Relaxed structures from a DFT study of these cases:
- a Si dangling bond (backed by three O) with P in place of the Si near the interface of SiO2 on Si(110)
- a Si dangling bond (backed by three O) near the interface of SiO2 on Si(110)

They can include metastable forms and reference structures, such as a clean host or a free molecule. Learned potentials proposed many of the starting structures, and made any amorphous part.

A periodic cell (H5O73PSi151), relaxed in r2SCAN:
230
Lattice="10.8886 0 0 0 11.5491 0 -0.1241 0.8352 31.0585" pbc="T T T"
Si 1.522 4.091 0.533
Si 1.496 0.311 0.599
Si 7.928 2.148 0.619
Si 7.96 6.073 0.645
Si 2.867 6.037 0.679
Si 1.443 7.892 0.657
Si 2.725 9.865 0.694
Si 6.629 0.2 0.821
Si 2.906 2.192 0.756
Si 6.674 4.123 0.843
Si 8.065 9.913 0.778
Si 6.686 8.024 0.865
Si 9.503 2.192 2.426
Si 0.03 4.107 2.432
Si 9.523 6.033 2.448
Si 0.016 0.292 2.484
Si -0.002 7.952 2.537
Si 9.544 9.902 2.592
Si 4.071 6.033 2.696
Si 3.991 9.879 2.686
Si 5.347 0.241 2.753
Si 4.05 2.198 2.78
Si 5.4 4.11 2.776
Si 5.379 7.987 2.777
Si 8.185 2.189 4.443
Si 1.293 0.275 4.5
Si 1.288 4.119 4.47
Si 8.188 6.036 4.453
Si 1.298 7.959 4.521
Si 8.184 9.894 4.536
Si 6.818 0.263 4.567
Si 2.638 2.198 4.612
Si 6.835 4.114 4.591
Si 2.653 6.037 4.553
Si 6.83 7.966 4.596
Si 2.636 9.892 4.574
Si 10.855 0.269 6.449
Si 9.498 2.19 6.413
Si 10.849 4.12 6.421
Si 9.496 6.045 6.424
Si 5.426 0.27 6.472
Si 4.058 2.197 6.487
Si 5.433 4.117 6.484
Si 4.058 6.038 6.455
Si 5.426 7.965 6.488
Si 10.855 7.963 6.463
Si 4.056 9.893 6.465
Si 9.505 9.892 6.477
Si 8.135 2.194 8.349
Si 1.344 0.269 8.372
Si 6.773 0.269 8.398
Si 2.702 2.196 8.403
Si 1.337 4.119 8.351
Si 6.777 4.119 8.407
Si 2.705 6.042 8.382
Si 8.132 6.047 8.356
Si 1.345 7.966 8.383
Si 6.77 7.969 8.419
Si 2.707 9.893 8.4
Si 8.133 9.892 8.392
Si 4.055 2.195 10.328
Si 9.503 2.193 10.272
Si -0.028 4.124 10.276
Si 5.417 4.121 10.329
Si 4.059 6.046 10.312
Si 9.501 6.051 10.276
Si -0.016 7.97 10.313
Si 4.056 9.893 10.339
Si 9.508 9.891 10.305
Si -0.022 11.817 10.299
Si 5.416 11.819 10.322
Si 5.419 7.972 10.35
Si 2.679 2.196 12.236
Si 8.142 2.192 12.2
Si 1.329 4.13 12.207
Si 6.787 4.124 12.241
Si 2.697 6.051 12.23
Si 8.146 6.053 12.206
Si 8.158 9.894 12.234
Si 1.328 11.813 12.237
Si 6.788 11.809 12.233
Si 1.334 7.975 12.257
Si 6.785 7.982 12.277
Si 2.698 9.898 12.271
Si 4.068 2.182 14.131
Si 9.519 2.192 14.105
Si -0.026 4.122 14.131
Si 4.083 6.068 14.136
Si 9.5 6.059 14.126
Si 5.411 4.112 14.157
Si -0.02 7.975 14.195
Si 5.418 7.994 14.215
Si 4.037 9.903 14.225
Si 9.498 9.89 14.173
Si -0.023 11.815 14.17
Si 5.419 11.821 14.151
Si 8.207 2.2 16.038
Si 1.458 4.106 15.964
Si 2.717 6.066 16.034
Si 8.073 6.052 15.993
Si 2.77 2.164 16.075
Si 6.782 4.096 16.067
Si 8.079 9.907 16.059
Si 1.322 11.848 16.114
Si 6.782 11.854 16.065
Si 1.302 7.968 16.163
Si 6.707 7.989 16.2
Si 2.672 9.899 16.183
Si 9.501 5.942 17.814
Si 9.63 2.332 17.942
Si 0.172 4.193 17.865
Si 4.118 2.183 18.022
Si 5.453 4.113 18.026
Si 4.029 5.989 17.976
Si 10.682 7.964 18.014
Si 9.416 9.963 17.964
Si 5.458 11.799 18.012
Si -0.051 11.823 18.052
Si 5.287 7.94 18.171
Si 3.992 9.976 18.172
O 8.585 5.524 19.13
H 3.21 2.189 19.209
O 8.591 2.77 19.153
O 0.997 4.337 19.303
O 3.081 5.961 19.32
O 6.434 11.716 19.339
O 6.368 4.138 19.408
O 8.529 10.084 19.357
O 0.858 11.611 19.411
O 6.089 7.669 19.607
O 3.127 10.285 19.556
Si 7.954 4.151 19.724
Si 1.897 5.336 20.216
Si 0.273 7.924 20.303
Si 7.434 10.849 20.264
Si 1.764 10.662 20.367
O 1.021 6.563 20.8
O 1.053 9.269 20.769
H 9.834 7.946 20.946
Si 6.104 8.193 21.133
O 6.658 9.712 21.114
O 8.295 4.153 21.278
O 8.102 11.882 21.31
O 2.509 4.52 21.456
O 1.957 11.462 21.747
O 4.618 8.237 21.795
O 6.972 7.221 22.117
O 3.113 2.105 22.353
O 4.966 3.99 22.359
Si 3.371 3.694 22.516
Si 8.739 4.616 22.74
Si 7.719 0.841 22.799
O 6.627 2.023 22.778
O 9.186 6.181 22.824
Si 2.103 0.989 22.942
O 9.986 3.735 23.243
Si 8.091 7.282 23.306
O 0.733 1.704 23.429
Si 6.096 3.417 23.386
Si 4.432 8.348 23.401
O 8.399 8.877 23.496
O 9.057 1.288 23.556
O 7.381 4.379 23.614
O 7.033 11.184 23.597
O 3.176 9.272 23.775
Si 10.232 2.304 23.966
O 2.943 4.051 24.047
O 4.128 6.865 23.998
O 5.792 8.959 24.054
Si 7.207 9.732 24.23
O 2.721 11.794 24.246
H 0.398 9.252 24.684
O 0.815 10.115 24.723
O 5.347 3.262 24.824
Si 2.421 10.294 24.783
O 7.815 6.847 24.862
Si 3.9 3.787 25.339
Si 3.614 6.685 25.529
O 10.144 2.542 25.573
O 2.009 6.941 25.618
O 7.548 9.93 25.812
O 10.293 7.165 25.916
O 9.085 4.885 26.128
O 4.009 5.221 26.094
Si 8.816 6.479 26.087
O 3.251 2.675 26.297
O 2.979 10.079 26.296
O 4.374 7.828 26.37
Si 9.469 3.437 26.741
Si 0.818 7.027 26.706
P 6.744 11.034 26.731
Si 4.128 9.257 27.08
O 5.443 10.173 27.057
O 8.13 2.794 27.399
O 8.149 7.037 27.444
O 1.36 1.302 27.571
Si 2.642 2.269 27.724
O 0.88 5.751 27.668
O 1.059 8.301 27.659
O 10.476 3.578 28.006
O 7.478 10.783 28.151
O 9.853 11.998 28.323
O 2.177 3.618 28.501
O 9.713 9.392 28.462
O 3.733 1.468 28.618
Si 0.796 4.456 28.607
O 3.857 8.88 28.633
O 7.385 4.944 28.712
Si 0.527 12.11 28.738
O 5.923 2.837 28.843
Si 7.449 3.344 28.762
Si 7.419 6.543 28.79
Si 0.387 9.166 28.831
Si 8.929 10.759 28.83
O 5.907 7.124 28.868
O 1.12 10.609 28.908
Si 4.759 7.975 29.637
Si 4.803 2.044 29.682
O 8.297 2.894 30.083
O 8.295 6.978 30.096
O 0.646 1.315 30.171
O 0.558 4.866 30.154
O 0.496 8.491 30.294
O 3.759 6.973 30.429
O 8.802 10.839 30.434
O 5.531 0.878 30.533
H 3.545 10.7 30.613
O 4.008 3.021 30.7
O 5.506 8.978 30.656
H 5.59 5.022 30.771

A periodic cell (H5O73PSi151, charge +1, net moment 1 μB), relaxed in r2SCAN:
230
Lattice="10.8886 0 0 0 11.5491 0 -0.1241 0.8352 31.0585" pbc="T T T"
Si 1.519 4.082 0.525
Si 1.499 0.307 0.589
Si 7.93 2.141 0.61
Si 7.96 6.069 0.637
Si 1.442 7.887 0.642
Si 2.867 6.026 0.674
Si 2.728 9.857 0.682
Si 6.626 0.196 0.816
Si 2.911 2.187 0.75
Si 6.674 4.119 0.837
Si 8.067 9.909 0.765
Si 6.682 8.023 0.854
Si 9.502 2.188 2.42
Si 0.031 4.1 2.425
Si 9.521 6.031 2.443
Si 0.019 0.284 2.476
Si 0.001 7.945 2.527
Si 9.543 9.898 2.585
Si 5.348 0.234 2.75
Si 4.069 6.032 2.693
Si 3.988 9.876 2.678
Si 4.05 2.196 2.777
Si 5.403 4.103 2.77
Si 5.382 7.981 2.773
Si 8.186 2.181 4.435
Si 8.191 6.03 4.447
Si 1.292 0.273 4.492
Si 1.286 4.118 4.463
Si 1.296 7.957 4.515
Si 8.187 9.886 4.53
Si 6.816 0.261 4.563
Si 2.64 2.191 4.608
Si 6.834 4.114 4.589
Si 2.656 6.029 4.55
Si 6.828 7.965 4.594
Si 2.639 9.883 4.57
Si 10.858 0.261 6.444
Si 9.496 2.19 6.408
Si 10.852 4.112 6.416
Si 9.495 6.044 6.42
Si 5.428 0.263 6.471
Si 4.056 2.196 6.486
Si 5.435 4.11 6.483
Si 4.056 6.038 6.455
Si 5.428 7.958 6.488
Si 10.858 7.956 6.46
Si 4.053 9.892 6.464
Si 9.504 9.891 6.474
Si 8.14 2.186 8.348
Si 1.333 4.12 8.35
Si 1.339 0.27 8.372
Si 6.771 0.269 8.398
Si 2.704 2.19 8.403
Si 6.775 4.119 8.407
Si 2.706 6.035 8.382
Si 8.136 6.039 8.355
Si 1.341 7.968 8.384
Si 6.768 7.969 8.42
Si 2.708 9.886 8.401
Si 8.137 9.885 8.393
Si 4.053 2.196 10.33
Si 9.501 2.194 10.275
Si -0.026 4.117 10.278
Si 5.42 4.114 10.331
Si 4.056 6.047 10.315
Si 9.499 6.051 10.279
Si -0.015 7.964 10.317
Si 4.052 9.895 10.343
Si 9.505 9.892 10.31
Si -0.02 11.81 10.303
Si 5.419 11.812 10.325
Si 5.421 7.965 10.353
Si 2.682 2.189 12.241
Si 8.143 2.188 12.204
Si 1.328 4.129 12.21
Si 6.784 4.124 12.247
Si 2.699 6.045 12.234
Si 8.146 6.048 12.208
Si 8.159 9.889 12.241
Si 1.326 11.814 12.243
Si 6.784 11.811 12.239
Si 1.332 7.975 12.263
Si 6.782 7.983 12.284
Si 2.7 9.891 12.278
Si 4.066 2.182 14.14
Si 9.516 2.192 14.111
Si -0.026 4.118 14.135
Si 4.081 6.067 14.142
Si 9.497 6.059 14.129
Si 5.412 4.108 14.165
Si -0.02 7.971 14.202
Si 5.419 7.989 14.222
Si 4.035 9.902 14.235
Si 9.496 9.891 14.181
Si -0.022 11.811 14.178
Si 5.419 11.816 14.159
Si 8.207 2.198 16.045
Si 1.456 4.107 15.969
Si 8.072 6.048 15.995
Si 2.717 6.063 16.039
Si 2.769 2.161 16.085
Si 6.778 4.095 16.076
Si 8.079 9.902 16.065
Si 1.32 11.848 16.122
Si 6.78 11.853 16.072
Si 1.299 7.968 16.172
Si 6.705 7.988 16.208
Si 2.671 9.897 16.191
Si 9.499 5.942 17.818
Si 0.171 4.191 17.873
Si 4.116 2.18 18.032
Si 9.628 2.331 17.951
Si 5.449 4.111 18.04
Si 4.025 5.99 17.985
Si 10.682 7.96 18.022
Si 9.416 9.96 17.973
Si 5.458 11.797 18.021
Si -0.052 11.821 18.063
Si 5.287 7.938 18.181
Si 3.991 9.974 18.181
O 8.576 5.524 19.125
H 3.204 2.179 19.215
O 8.582 2.77 19.151
O 0.998 4.336 19.305
O 3.069 5.969 19.32
O 6.44 11.716 19.339
O 6.365 4.139 19.418
O 8.525 10.077 19.359
O 0.861 11.608 19.416
O 6.087 7.67 19.613
O 3.124 10.28 19.559
Si 7.952 4.152 19.731
Si 1.895 5.335 20.225
Si 0.269 7.922 20.316
Si 7.435 10.848 20.271
Si 1.765 10.66 20.377
O 1.012 6.558 20.807
O 1.051 9.267 20.773
H 9.825 7.95 20.947
Si 6.099 8.194 21.142
O 6.653 9.714 21.116
O 8.31 4.155 21.279
O 8.109 11.88 21.309
O 2.516 4.518 21.454
O 4.613 8.241 21.797
O 1.962 11.46 21.753
O 6.969 7.222 22.121
O 3.122 2.103 22.347
O 4.973 3.992 22.356
Si 3.379 3.691 22.515
Si 8.748 4.62 22.745
Si 7.726 0.844 22.798
O 6.635 2.026 22.768
O 9.187 6.188 22.826
Si 2.112 0.992 22.945
O 9.997 3.744 23.247
Si 8.088 7.284 23.311
O 0.743 1.709 23.427
Si 6.104 3.418 23.382
Si 4.427 8.351 23.405
O 9.065 1.295 23.549
O 8.395 8.879 23.503
O 7.388 4.38 23.612
O 7.04 11.19 23.598
O 3.167 9.27 23.781
Si 10.241 2.308 23.963
O 2.949 4.046 24.045
O 4.129 6.865 23.998
O 5.786 8.969 24.055
Si 7.204 9.738 24.234
O 2.732 11.798 24.249
H 0.397 9.269 24.682
O 0.818 10.129 24.743
O 5.355 3.259 24.82
Si 2.425 10.3 24.79
O 7.808 6.843 24.865
Si 3.908 3.784 25.335
Si 3.613 6.678 25.526
O 10.151 2.54 25.572
O 2.007 6.929 25.615
O 7.538 9.937 25.818
O 10.29 7.16 25.912
O 9.081 4.881 26.128
O 4.014 5.217 26.092
Si 8.814 6.475 26.084
O 3.263 2.671 26.296
O 2.992 10.088 26.301
O 4.367 7.821 26.373
Si 9.472 3.433 26.736
Si 0.816 7.024 26.699
P 6.721 11.029 26.738
Si 4.122 9.246 27.088
O 5.454 10.134 27.106
O 8.134 2.788 27.396
O 8.15 7.034 27.443
O 1.367 1.3 27.565
O 1.055 8.305 27.647
Si 2.647 2.269 27.718
O 0.878 5.756 27.675
O 10.477 3.575 28.004
O 7.481 10.812 28.152
O 9.861 12.004 28.319
O 2.179 3.616 28.498
O 9.711 9.397 28.461
O 3.732 1.466 28.62
Si 0.798 4.453 28.6
O 3.834 8.857 28.639
O 7.39 4.939 28.722
Si 0.534 12.109 28.729
O 5.929 2.832 28.847
Si 7.455 3.339 28.757
Si 7.42 6.538 28.784
Si 0.385 9.166 28.82
Si 8.931 10.769 28.821
O 5.907 7.115 28.87
O 1.122 10.607 28.912
Si 4.753 7.961 29.631
Si 4.806 2.04 29.678
O 8.303 2.888 30.082
O 8.294 6.98 30.094
O 0.653 1.314 30.166
O 0.557 4.855 30.152
O 0.498 8.483 30.283
O 3.766 6.953 30.435
O 8.807 10.849 30.43
O 5.527 0.871 30.535
H 3.553 10.701 30.606
O 4.016 3.018 30.702
O 5.495 8.967 30.655
H 5.587 5.012 30.768

A periodic cell (H5O73PSi151), relaxed in HSE06:
230
Lattice="10.8886 0 0 0 11.5491 0 -0.1241 0.8352 31.0585" pbc="T T T"
Si 1.522 4.085 0.549
Si 1.505 0.308 0.632
Si 7.928 2.154 0.65
Si 2.863 6.035 0.695
Si 7.956 6.076 0.662
Si 1.442 7.892 0.676
Si 2.727 9.861 0.728
Si 6.621 0.209 0.848
Si 2.908 2.193 0.785
Si 8.05 9.919 0.789
Si 6.674 4.126 0.87
Si 6.678 8.024 0.879
Si 0.026 4.109 2.444
Si 0.012 0.292 2.503
Si 9.503 2.193 2.45
Si 9.52 6.034 2.463
Si -0.007 7.953 2.55
Si 9.54 9.902 2.598
Si 4.068 6.033 2.712
Si 3.992 9.878 2.713
Si 5.344 0.243 2.778
Si 4.055 2.201 2.803
Si 5.4 4.114 2.799
Si 5.375 7.987 2.794
Si 1.292 0.276 4.513
Si 8.184 2.19 4.46
Si 1.286 4.121 4.48
Si 8.189 6.037 4.465
Si 1.295 7.96 4.532
Si 8.184 9.894 4.543
Si 6.821 0.264 4.582
Si 2.633 2.2 4.625
Si 6.838 4.116 4.609
Si 2.65 6.039 4.564
Si 6.831 7.966 4.606
Si 2.633 9.892 4.593
Si 9.499 2.191 6.423
Si 10.848 4.122 6.428
Si 9.497 6.046 6.43
Si 5.425 0.271 6.48
Si 10.853 0.27 6.457
Si 4.058 2.198 6.494
Si 5.431 4.119 6.493
Si 4.058 6.04 6.461
Si 5.425 7.966 6.495
Si 10.854 7.965 6.47
Si 4.056 9.894 6.475
Si 9.506 9.892 6.481
Si 1.345 0.27 8.375
Si 6.774 0.27 8.402
Si 2.701 2.197 8.405
Si 8.134 2.196 8.352
Si 1.338 4.121 8.352
Si 6.777 4.121 8.41
Si 2.705 6.044 8.384
Si 8.131 6.049 8.357
Si 1.346 7.968 8.384
Si 6.77 7.97 8.421
Si 2.707 9.894 8.405
Si 8.132 9.893 8.393
Si 4.056 2.197 10.324
Si 9.505 2.195 10.27
Si -0.028 4.126 10.273
Si 5.417 4.122 10.327
Si 4.06 6.048 10.31
Si 9.503 6.052 10.271
Si -0.016 7.971 10.309
Si 5.42 7.973 10.35
Si 4.058 9.895 10.338
Si 9.509 9.892 10.301
Si -0.023 11.818 10.296
Si 5.416 11.82 10.322
Si 2.678 2.197 12.226
Si 8.142 2.194 12.192
Si 1.331 4.132 12.199
Si 6.789 4.126 12.232
Si 2.697 6.053 12.223
Si 8.147 6.054 12.196
Si 1.336 7.976 12.248
Si 8.159 9.895 12.227
Si 1.33 11.813 12.228
Si 6.791 11.81 12.227
Si 6.788 7.983 12.272
Si 2.699 9.899 12.265
Si 4.071 2.183 14.114
Si 9.523 2.192 14.091
Si -0.025 4.125 14.119
Si 5.41 4.114 14.141
Si 4.085 6.071 14.125
Si 9.503 6.062 14.111
Si 5.42 11.822 14.139
Si -0.018 7.977 14.182
Si 5.42 7.996 14.206
Si 4.04 9.904 14.215
Si 9.5 9.89 14.162
Si -0.022 11.815 14.156
Si 1.466 4.107 15.944
Si 8.211 2.201 16.019
Si 6.789 4.096 16.039
Si 2.719 6.069 16.02
Si 8.073 6.056 15.97
Si 8.078 9.907 16.043
Si 6.785 11.855 16.048
Si 2.776 2.165 16.054
Si 1.302 7.969 16.147
Si 1.328 11.85 16.093
Si 6.706 7.99 16.192
Si 2.671 9.9 16.165
Si 0.178 4.198 17.841
Si 9.503 5.941 17.786
Si 9.639 2.337 17.915
Si 9.417 9.971 17.945
Si 4.129 2.183 17.993
Si 5.465 4.109 17.993
Si 4.037 5.981 17.957
Si 10.674 7.967 17.99
Si -0.045 11.828 18.026
Si 5.46 11.796 17.992
Si 5.28 7.941 18.163
Si 3.986 9.979 18.154
O 8.61 2.77 19.131
O 8.59 5.517 19.098
H 3.225 2.196 19.18
O 0.998 4.342 19.279
O 3.101 5.926 19.304
O 8.539 10.106 19.339
O 6.428 11.703 19.321
O 6.382 4.127 19.37
O 0.859 11.62 19.386
O 3.123 10.3 19.535
O 6.07 7.674 19.604
Si 7.965 4.147 19.694
Si 1.903 5.331 20.195
Si 7.435 10.851 20.247
Si 0.279 7.924 20.274
Si 1.758 10.67 20.343
O 1.052 9.274 20.727
O 1.042 6.572 20.761
H 9.849 7.938 20.932
Si 6.107 8.195 21.128
O 6.672 9.706 21.093
O 8.299 4.155 21.248
O 8.085 11.887 21.299
O 2.491 4.52 21.447
O 1.928 11.457 21.733
O 4.63 8.246 21.803
O 6.976 7.227 22.112
O 3.064 2.102 22.328
O 4.939 3.96 22.341
Si 3.344 3.682 22.502
Si 8.72 4.607 22.718
Si 7.702 0.828 22.791
O 6.612 2.009 22.779
O 9.172 6.168 22.815
Si 2.07 0.982 22.929
O 9.95 3.716 23.237
Si 8.088 7.273 23.307
O 0.7 1.687 23.427
Si 6.075 3.406 23.368
Si 4.44 8.35 23.406
O 8.404 8.864 23.5
O 9.033 1.27 23.56
O 7.351 4.379 23.572
O 7.02 11.163 23.575
O 3.2 9.293 23.777
Si 10.203 2.291 23.966
O 2.93 4.034 24.036
O 4.101 6.875 23.998
O 5.806 8.935 24.064
Si 7.213 9.723 24.226
O 2.708 11.802 24.23
H 0.446 9.231 24.669
O 5.335 3.263 24.809
O 0.844 10.096 24.752
Si 2.445 10.305 24.788
O 7.821 6.836 24.863
Si 3.889 3.782 25.326
Si 3.593 6.683 25.526
O 10.116 2.539 25.571
O 1.991 6.936 25.633
O 7.561 9.948 25.799
O 10.283 7.146 25.943
O 9.062 4.876 26.14
O 3.994 5.217 26.072
Si 8.804 6.468 26.1
O 3.251 2.675 26.295
O 3.031 10.103 26.291
O 4.354 7.815 26.374
Si 0.809 7.031 26.728
P 6.738 11.024 26.72
Si 9.465 3.435 26.751
Si 4.145 9.245 27.088
O 5.493 10.105 27.091
O 8.142 2.792 27.438
O 8.13 7.027 27.452
O 1.382 1.303 27.601
Si 2.657 2.279 27.73
O 0.888 5.773 27.708
O 1.043 8.315 27.666
O 10.494 3.59 27.992
O 7.511 10.832 28.118
O 9.88 12.009 28.357
O 2.188 3.631 28.493
O 9.717 9.409 28.494
O 3.757 1.494 28.621
Si 0.807 4.46 28.616
O 3.86 8.868 28.637
O 7.394 4.945 28.741
Si 7.463 3.349 28.799
Si 7.414 6.541 28.807
Si 0.389 9.175 28.85
Si 8.935 10.781 28.84
Si 0.552 12.11 28.767
O 5.939 2.846 28.886
O 5.901 7.111 28.889
O 1.134 10.608 28.929
Si 4.755 7.967 29.65
Si 4.807 2.059 29.707
O 8.307 2.908 30.122
O 8.284 6.981 30.114
O 0.673 1.306 30.2
O 0.571 4.843 30.168
O 0.506 8.499 30.309
O 3.753 6.976 30.447
O 8.762 10.857 30.436
O 5.521 0.893 30.565
H 3.549 10.699 30.649
O 3.997 3.026 30.718
O 5.504 8.966 30.669
H 5.589 5.018 30.8
